Relaxed structures from a DFT study of TaF4 adsorbed on Si-terminated TaSi2(10-12)

They can include metastable forms and reference structures, such as a clean host or a free molecule. Learned potentials proposed many of the starting structures, and made any amorphous part.

A slab (F4Si60Ta28), relaxed in rev-vdW-DF2 with the first 45 atoms held:
92
Lattice="14.3049 0 0 -4.6427 10.6756 0 0 0 22.5" pbc="T T F"
Si 10.787 1.638 6
Si 6.519 2.264 6.038
Si -0.298 5.197 6
Si 9.74 5.822 6.038
Si 2.923 8.755 6
Si -1.344 9.381 6.038
Si 13.721 0.529 6.488
Si 2.636 4.087 6.488
Si 5.857 7.646 6.488
Ta 8.317 0.564 6.88
Si 4.068 1.101 6.86
Ta 11.538 4.123 6.88
Si 7.289 4.66 6.86
Ta 0.454 7.681 6.88
Si 10.509 8.218 6.86
Ta 0.257 3.004 7.31
Ta 3.478 6.563 7.31
Ta 6.698 10.121 7.31
Ta 1.67 0.107 7.74
Ta 4.891 3.665 7.74
Ta 8.112 7.224 7.74
Si 9.069 3.049 7.759
Si -2.015 6.607 7.759
Si 1.205 10.166 7.759
Si 12.182 1.921 8.132
Si 1.098 5.48 8.132
Si 4.319 9.038 8.132
Si 6.761 2.045 8.581
Si 2.493 2.671 8.62
Si 9.981 5.604 8.581
Si 5.714 6.229 8.62
Si -1.103 9.162 8.581
Si 8.935 9.788 8.62
Si 9.695 0.936 9.069
Si -1.389 4.494 9.069
Si 1.831 8.053 9.069
Si 0.042 1.508 9.442
Si 3.263 5.067 9.442
Si 6.483 8.625 9.442
Ta 4.291 0.971 9.461
Ta 7.512 4.53 9.461
Ta 10.733 8.088 9.461
Ta 10.536 3.411 9.891
Ta -0.548 6.97 9.891
Ta 2.672 10.528 9.891
Ta 11.955 0.515 10.314
Si 5.046 3.434 10.307
Ta 0.867 4.074 10.291
Si 8.286 7 10.327
Ta 4.069 7.632 10.29
Si -2.803 10.559 10.321
Si 8.183 2.321 10.698
Si 11.394 5.884 10.704
Si 0.319 9.437 10.692
Si 2.72 2.457 11.241
Si 12.763 3.086 11.153
Si 5.879 5.989 11.191
Si 1.688 6.634 11.161
Si 4.921 10.207 11.202
Si 9.135 9.581 11.267
Si 5.661 1.355 11.714
Si 8.87 4.907 11.73
Si -2.21 8.435 11.721
Ta 0.305 1.469 11.982
Ta 3.492 4.959 12.023
Ta 6.716 8.508 12.076
Si 10.4 1.914 12.246
Si -0.68 5.489 12.199
Si 2.521 9.041 12.174
Ta 3.349 0.225 12.391
Ta 6.536 3.768 12.38
Ta 9.737 7.341 12.44
Ta 7.923 0.899 12.847
Ta 11.137 4.471 12.838
Ta 0.047 8.034 12.836
Si 12.286 0.39 12.911
Si 1.124 3.87 12.927
Si 4.315 7.37 12.926
Si 4.141 2.663 13.239
Si 7.234 6.174 13.161
Si -3.651 9.936 13.192
Si 12.949 2.828 13.573
Si 8.869 3.302 13.633
Si 1.71 6.24 13.567
Si -2.197 6.85 13.622
Si 4.862 9.669 13.627
Si 1.019 10.425 13.62
F 9.175 7.551 14.721
Ta 7.82 8.99 14.697
F 9.821 9.916 14.778
F 6.644 7.914 15.71
F 7.405 10.422 15.859

A slab (F4Si60Ta28), relaxed in rev-vdW-DF2 with the first 45 atoms held:
92
Lattice="14.3049 0 0 -4.6427 10.6756 0 0 0 22.5" pbc="T T F"
Si 10.787 1.638 6
Si 6.519 2.264 6.038
Si -0.298 5.197 6
Si 9.74 5.822 6.038
Si 2.923 8.755 6
Si -1.344 9.381 6.038
Si 13.721 0.529 6.488
Si 2.636 4.087 6.488
Si 5.857 7.646 6.488
Ta 8.317 0.564 6.88
Si 4.068 1.101 6.86
Ta 11.538 4.123 6.88
Si 7.289 4.66 6.86
Ta 0.454 7.681 6.88
Si 10.509 8.218 6.86
Ta 0.257 3.004 7.31
Ta 3.478 6.563 7.31
Ta 6.698 10.121 7.31
Ta 1.67 0.107 7.74
Ta 4.891 3.665 7.74
Ta 8.112 7.224 7.74
Si 9.069 3.049 7.759
Si -2.015 6.607 7.759
Si 1.205 10.166 7.759
Si 12.182 1.921 8.132
Si 1.098 5.48 8.132
Si 4.319 9.038 8.132
Si 6.761 2.045 8.581
Si 2.493 2.671 8.62
Si 9.981 5.604 8.581
Si 5.714 6.229 8.62
Si -1.103 9.162 8.581
Si 8.935 9.788 8.62
Si 9.695 0.936 9.069
Si -1.389 4.494 9.069
Si 1.831 8.053 9.069
Si 0.042 1.508 9.442
Si 3.263 5.067 9.442
Si 6.483 8.625 9.442
Ta 4.291 0.971 9.461
Ta 7.512 4.53 9.461
Ta 10.733 8.088 9.461
Ta 10.536 3.411 9.891
Ta -0.548 6.97 9.891
Ta 2.672 10.528 9.891
Ta 11.95 0.511 10.301
Si 5.042 3.448 10.308
Ta 0.863 4.073 10.302
Si 8.273 7.003 10.312
Ta 4.089 7.637 10.305
Si -2.819 10.558 10.315
Si 8.177 2.335 10.688
Si 11.396 5.883 10.7
Si 0.313 9.438 10.697
Si 4.929 10.204 11.137
Si 12.777 3.084 11.177
Si 1.689 6.635 11.174
Si 2.7 2.46 11.257
Si 5.918 6.024 11.267
Si 9.145 9.577 11.264
Si 5.654 1.375 11.71
Si 8.872 4.925 11.705
Si -2.215 8.478 11.718
Ta 0.283 1.407 12.03
Ta 3.507 4.966 12.025
Ta 6.728 8.524 12.025
Si 10.405 1.929 12.185
Si -0.685 5.481 12.214
Si 2.532 9.012 12.19
Ta 3.329 0.237 12.392
Ta 6.545 3.795 12.372
Ta 9.766 7.348 12.388
Ta 7.941 0.896 12.849
Ta 11.124 4.466 12.845
Ta 0.05 8.02 12.841
Si 12.19 0.282 12.937
Si 1.125 3.821 12.943
Si 4.326 7.392 12.935
Si 4.143 2.67 13.239
Si 7.386 6.217 13.242
Si -3.711 9.783 13.245
Si 12.768 2.654 13.585
Si 8.864 3.289 13.621
Si 1.68 6.197 13.584
Si -2.223 6.872 13.623
Si 4.972 9.729 13.588
Si 1.008 10.409 13.568
F 5.124 9.663 15.332
Ta 8.194 0.588 15.582
F 9.733 1.47 16.187
F 2.658 9.713 16.153
F 6.978 1.8 16.305

A slab (F4Si60Ta28), relaxed in rev-vdW-DF2 with the first 45 atoms held:
92
Lattice="14.3049 0 0 -4.6427 10.6756 0 0 0 22.5" pbc="T T F"
Si 10.787 1.638 6
Si 6.519 2.264 6.038
Si -0.298 5.197 6
Si 9.74 5.822 6.038
Si 2.923 8.755 6
Si -1.344 9.381 6.038
Si 13.721 0.529 6.488
Si 2.636 4.087 6.488
Si 5.857 7.646 6.488
Ta 8.317 0.564 6.88
Si 4.068 1.101 6.86
Ta 11.538 4.123 6.88
Si 7.289 4.66 6.86
Ta 0.454 7.681 6.88
Si 10.509 8.218 6.86
Ta 0.257 3.004 7.31
Ta 3.478 6.563 7.31
Ta 6.698 10.121 7.31
Ta 1.67 0.107 7.74
Ta 4.891 3.665 7.74
Ta 8.112 7.224 7.74
Si 9.069 3.049 7.759
Si -2.015 6.607 7.759
Si 1.205 10.166 7.759
Si 12.182 1.921 8.132
Si 1.098 5.48 8.132
Si 4.319 9.038 8.132
Si 6.761 2.045 8.581
Si 2.493 2.671 8.62
Si 9.981 5.604 8.581
Si 5.714 6.229 8.62
Si -1.103 9.162 8.581
Si 8.935 9.788 8.62
Si 9.695 0.936 9.069
Si -1.389 4.494 9.069
Si 1.831 8.053 9.069
Si 0.042 1.508 9.442
Si 3.263 5.067 9.442
Si 6.483 8.625 9.442
Ta 4.291 0.971 9.461
Ta 7.512 4.53 9.461
Ta 10.733 8.088 9.461
Ta 10.536 3.411 9.891
Ta -0.548 6.97 9.891
Ta 2.672 10.528 9.891
Ta 11.945 0.522 10.299
Si 5.053 3.443 10.315
Ta 0.861 4.074 10.29
Si 8.265 7.001 10.31
Ta 4.085 7.632 10.3
Si -2.827 10.562 10.327
Si 8.177 2.327 10.699
Si 11.4 5.878 10.69
Si 0.322 9.426 10.697
Si 2.687 2.45 11.228
Si 12.765 3.087 11.166
Si 1.689 6.637 11.169
Si 4.918 10.202 11.172
Si 5.92 6.017 11.274
Si 9.106 9.581 11.258
Si 5.659 1.345 11.72
Si 8.867 4.913 11.712
Si -2.178 8.446 11.673
Ta 0.277 1.43 12.003
Ta 3.495 4.969 12.029
Ta 6.734 8.526 12.031
Si 10.407 1.922 12.217
Si -0.686 5.482 12.209
Si 2.562 9.025 12.197
Ta 3.344 0.233 12.433
Ta 6.548 3.784 12.398
Ta 9.776 7.345 12.372
Ta 7.919 0.913 12.844
Ta 11.13 4.479 12.836
Si 12.214 0.286 12.946
Si 1.11 3.827 12.929
Si 4.351 7.385 12.943
Ta 0.046 8.027 12.861
Si 4.139 2.7 13.182
Si 7.402 6.23 13.243
Si -3.625 9.836 13.232
Si 12.802 2.689 13.574
Si 8.871 3.314 13.618
Si 1.696 6.22 13.578
Si -2.238 6.873 13.615
Si 4.911 9.765 13.578
Si 1.058 10.393 13.616
F -3.618 9.968 15.01
Ta 2.943 0.362 15.207
F 1.711 1.711 15.634
F 4.364 1.274 16.023
F -1.318 9.425 16.082

A slab (F4Si60Ta28), relaxed in rev-vdW-DF2 with the first 45 atoms held:
92
Lattice="14.3049 0 0 -4.6427 10.6756 0 0 0 22.5" pbc="T T F"
Si 10.787 1.638 6
Si 6.519 2.264 6.038
Si -0.298 5.197 6
Si 9.74 5.822 6.038
Si 2.923 8.755 6
Si -1.344 9.381 6.038
Si 13.721 0.529 6.488
Si 2.636 4.087 6.488
Si 5.857 7.646 6.488
Ta 8.317 0.564 6.88
Si 4.068 1.101 6.86
Ta 11.538 4.123 6.88
Si 7.289 4.66 6.86
Ta 0.454 7.681 6.88
Si 10.509 8.218 6.86
Ta 0.257 3.004 7.31
Ta 3.478 6.563 7.31
Ta 6.698 10.121 7.31
Ta 1.67 0.107 7.74
Ta 4.891 3.665 7.74
Ta 8.112 7.224 7.74
Si 9.069 3.049 7.759
Si -2.015 6.607 7.759
Si 1.205 10.166 7.759
Si 12.182 1.921 8.132
Si 1.098 5.48 8.132
Si 4.319 9.038 8.132
Si 6.761 2.045 8.581
Si 2.493 2.671 8.62
Si 9.981 5.604 8.581
Si 5.714 6.229 8.62
Si -1.103 9.162 8.581
Si 8.935 9.788 8.62
Si 9.695 0.936 9.069
Si -1.389 4.494 9.069
Si 1.831 8.053 9.069
Si 0.042 1.508 9.442
Si 3.263 5.067 9.442
Si 6.483 8.625 9.442
Ta 4.291 0.971 9.461
Ta 7.512 4.53 9.461
Ta 10.733 8.088 9.461
Ta 10.536 3.411 9.891
Ta -0.548 6.97 9.891
Ta 2.672 10.528 9.891
Ta 11.947 0.513 10.301
Si 5.052 3.444 10.312
Ta 0.868 4.069 10.304
Si 8.268 7 10.316
Ta 4.088 7.631 10.3
Si -2.818 10.559 10.31
Si 8.176 2.323 10.699
Si 11.404 5.887 10.701
Si 0.313 9.454 10.681
Si 1.708 6.634 11.128
Si 12.775 3.072 11.18
Si 4.914 10.2 11.177
Si 2.7 2.461 11.263
Si 5.925 6.02 11.265
Si 9.145 9.573 11.252
Si 5.651 1.368 11.709
Si 8.869 4.918 11.713
Si -2.214 8.493 11.72
Ta 0.287 1.405 12.023
Ta 3.512 4.96 12.03
Ta 6.729 8.523 12.027
Si 10.397 1.917 12.215
Si -0.702 5.468 12.202
Si 2.546 9.044 12.195
Ta 3.324 0.234 12.379
Ta 6.545 3.789 12.386
Ta 9.775 7.351 12.394
Ta 7.907 0.906 12.846
Ta 11.129 4.453 12.82
Ta 0.071 8.026 12.842
Si 12.214 0.249 12.944
Si 4.346 7.392 12.937
Si 1.088 3.803 12.953
Si 4.154 2.66 13.243
Si 7.387 6.221 13.244
Si -3.735 9.782 13.246
Si 1.67 6.16 13.488
Si 12.733 2.612 13.589
Si 8.861 3.315 13.62
Si 4.909 9.768 13.584
Si 1.006 10.415 13.618
Si -2.251 6.831 13.661
F -2.143 6.978 15.457
Ta -0.169 7.862 15.591
F 0.167 6.106 16.184
F -1.193 9.288 16.233
F 1.444 8.519 16.276

A slab (F4Si60Ta28), relaxed in rev-vdW-DF2 with the first 45 atoms held:
92
Lattice="14.3049 0 0 -4.6427 10.6756 0 0 0 22.5" pbc="T T F"
Si 10.787 1.638 6
Si 6.519 2.264 6.038
Si -0.298 5.197 6
Si 9.74 5.822 6.038
Si 2.923 8.755 6
Si -1.344 9.381 6.038
Si 13.721 0.529 6.488
Si 2.636 4.087 6.488
Si 5.857 7.646 6.488
Ta 8.317 0.564 6.88
Si 4.068 1.101 6.86
Ta 11.538 4.123 6.88
Si 7.289 4.66 6.86
Ta 0.454 7.681 6.88
Si 10.509 8.218 6.86
Ta 0.257 3.004 7.31
Ta 3.478 6.563 7.31
Ta 6.698 10.121 7.31
Ta 1.67 0.107 7.74
Ta 4.891 3.665 7.74
Ta 8.112 7.224 7.74
Si 9.069 3.049 7.759
Si -2.015 6.607 7.759
Si 1.205 10.166 7.759
Si 12.182 1.921 8.132
Si 1.098 5.48 8.132
Si 4.319 9.038 8.132
Si 6.761 2.045 8.581
Si 2.493 2.671 8.62
Si 9.981 5.604 8.581
Si 5.714 6.229 8.62
Si -1.103 9.162 8.581
Si 8.935 9.788 8.62
Si 9.695 0.936 9.069
Si -1.389 4.494 9.069
Si 1.831 8.053 9.069
Si 0.042 1.508 9.442
Si 3.263 5.067 9.442
Si 6.483 8.625 9.442
Ta 4.291 0.971 9.461
Ta 7.512 4.53 9.461
Ta 10.733 8.088 9.461
Ta 10.536 3.411 9.891
Ta -0.548 6.97 9.891
Ta 2.672 10.528 9.891
Ta 11.949 0.513 10.294
Si 5.074 3.447 10.341
Ta 0.845 4.071 10.287
Si 8.268 6.989 10.315
Ta 4.09 7.634 10.319
Si -2.82 10.547 10.309
Si 8.166 2.328 10.712
Si 11.403 5.879 10.689
Si 0.32 9.443 10.701
Si 2.656 2.424 11.164
Si 12.774 3.072 11.163
Si 5.925 6.014 11.24
Si 1.697 6.65 11.196
Si 9.15 9.568 11.245
Si 4.906 10.196 11.161
Si 8.88 4.872 11.696
Si -2.199 8.467 11.708
Si 5.646 1.365 11.751
Ta 0.271 1.393 12.02
Ta 6.743 8.553 12.006
Ta 3.492 4.95 12.091
Si 10.404 1.919 12.202
Si -0.699 5.477 12.168
Si 2.538 9.03 12.244
Ta 3.313 0.209 12.387
Ta 9.793 7.341 12.376
Ta 6.51 3.823 12.504
Ta 7.916 0.911 12.844
Ta 11.137 4.467 12.83
Ta 0.057 8.014 12.842
Si 12.214 0.281 12.933
Si 1.089 3.774 12.922
Si 4.403 7.47 12.923
Si 3.946 2.616 13.162
Si 7.484 6.302 13.155
Si -3.714 9.772 13.23
Si 12.771 2.654 13.566
Si 8.896 3.304 13.627
Si 1.565 6.077 13.605
Si -2.203 6.858 13.62
Si 5.02 9.874 13.579
Si 1.01 10.41 13.637
F 5.894 3.908 14.694
Ta 4.441 5.322 14.822
F 5.983 6.344 15.331
F 3.52 3.968 15.769
F 3.405 6.548 15.823
